Relaxed structures: P63/mmc Dy(0001) on Im-3m W(110)

5 cells of Dy(0001) on 8 of W(110), with [1-100] along [001]; the film is strained by +0.8% and −1.3% in the plane and +0.3% along its normal. The learned potential PET-MAD placed the film on the substrate, for up to three pairs of terminations. DFT then relaxed up to 6 Å on each side of the interface, with the rest of the substrate held and the rest of the film rigid, and the same atoms of each slab alone.

The interface (Dy25W48), relaxed in r2SCAN+rVV10:
73
Lattice="-3.6475 -5.1584 0 5.4713 -7.7376 0 0 0 38.4" pbc="T T F"
W -0.911 -9.024 6.639
W 1.825 -9.024 6.639
W -1.823 -6.445 6.639
W 0.913 -6.445 6.639
W 3.648 -6.445 6.639
W -2.735 -3.866 6.639
W 0.001 -3.866 6.639
W -0.911 -1.287 6.639
W 0.913 -10.315 8.79
W 0.001 -7.736 8.79
W 2.737 -7.736 8.79
W -3.646 -5.157 8.79
W -0.911 -5.157 8.79
W 1.825 -5.157 8.79
W -1.823 -2.578 8.79
W 0.913 -2.578 8.79
W 1.824 -9.027 11.018
W -1.824 -6.448 11.018
W 0.912 -6.448 11.018
W 3.647 -6.448 11.018
W -2.736 -3.869 11.018
W 0 -3.869 11.018
W 2.736 -3.869 11.018
W -0.912 -1.29 11.018
W 5.47 -7.737 13.248
W -0.913 -5.159 13.247
W 0.912 -10.32 13.251
W 0 -7.735 13.251
W 2.733 -7.738 13.254
W 1.825 -5.157 13.254
W -1.825 -2.58 13.255
W 0.911 -2.579 13.256
W 1.82 -9.018 15.484
W 4.55 -9.03 15.48
W 0.902 -6.45 15.485
W -1.821 -6.442 15.479
W 3.653 -6.444 15.485
W -2.739 -3.874 15.484
W 0.004 -3.869 15.481
W 2.737 -3.881 15.483
W 3.663 -10.263 17.634
W 0.9 -2.631 17.619
W 0.924 -10.371 17.718
W 2.669 -7.755 17.66
W -0.014 -7.685 17.706
W -3.63 -5.166 17.737
W -0.937 -5.149 17.742
W 1.883 -5.142 17.671
Dy 0.427 -8.996 20.312
Dy 3.744 -7.351 20.282
Dy -2.395 -6.849 20.256
Dy 0.785 -5.497 20.301
Dy -2.247 -3.47 20.273
Dy 1.284 -10.882 23.207
Dy 1.659 -7.287 23.195
Dy -1.259 -5.214 23.198
Dy 2.017 -3.661 23.179
Dy -0.888 -1.59 23.174
Dy 0.462 -8.973 25.944
Dy 3.745 -7.426 25.944
Dy 0.827 -5.362 25.944
Dy -2.091 -3.299 25.944
Dy 1.192 -1.752 25.944
Dy 1.3 -10.887 28.813
Dy 1.665 -7.276 28.813
Dy -1.253 -5.213 28.813
Dy 2.03 -3.666 28.813
Dy -0.889 -1.602 28.813
Dy 0.463 -8.984 31.56
Dy 3.746 -7.437 31.56
Dy 0.828 -5.374 31.56
Dy -2.09 -3.31 31.56
Dy 1.193 -1.763 31.56

The strained slab of P63/mmc Dy(0001) alone (Dy25), relaxed in r2SCAN+rVV10:
25
Lattice="-3.6475 -5.1584 0 5.4713 -7.7376 0 0 0 25.6" pbc="T T F"
Dy 0.43 -8.987 7.257
Dy 3.713 -7.439 7.259
Dy 0.795 -5.376 7.259
Dy -2.123 -3.312 7.258
Dy 1.159 -1.765 7.26
Dy 1.26 -10.908 9.985
Dy 1.624 -7.298 9.985
Dy -1.293 -5.234 9.984
Dy 1.989 -3.688 9.985
Dy -0.929 -1.624 9.986
Dy 0.425 -8.993 12.807
Dy 3.708 -7.446 12.807
Dy 0.79 -5.382 12.807
Dy -2.128 -3.319 12.807
Dy 1.154 -1.772 12.807
Dy 1.263 -10.907 15.675
Dy 1.628 -7.296 15.675
Dy -1.29 -5.233 15.675
Dy 1.992 -3.686 15.675
Dy -0.926 -1.622 15.675
Dy 0.426 -9.004 18.423
Dy 3.709 -7.457 18.423
Dy 0.791 -5.394 18.423
Dy -2.127 -3.33 18.423
Dy 1.156 -1.783 18.423
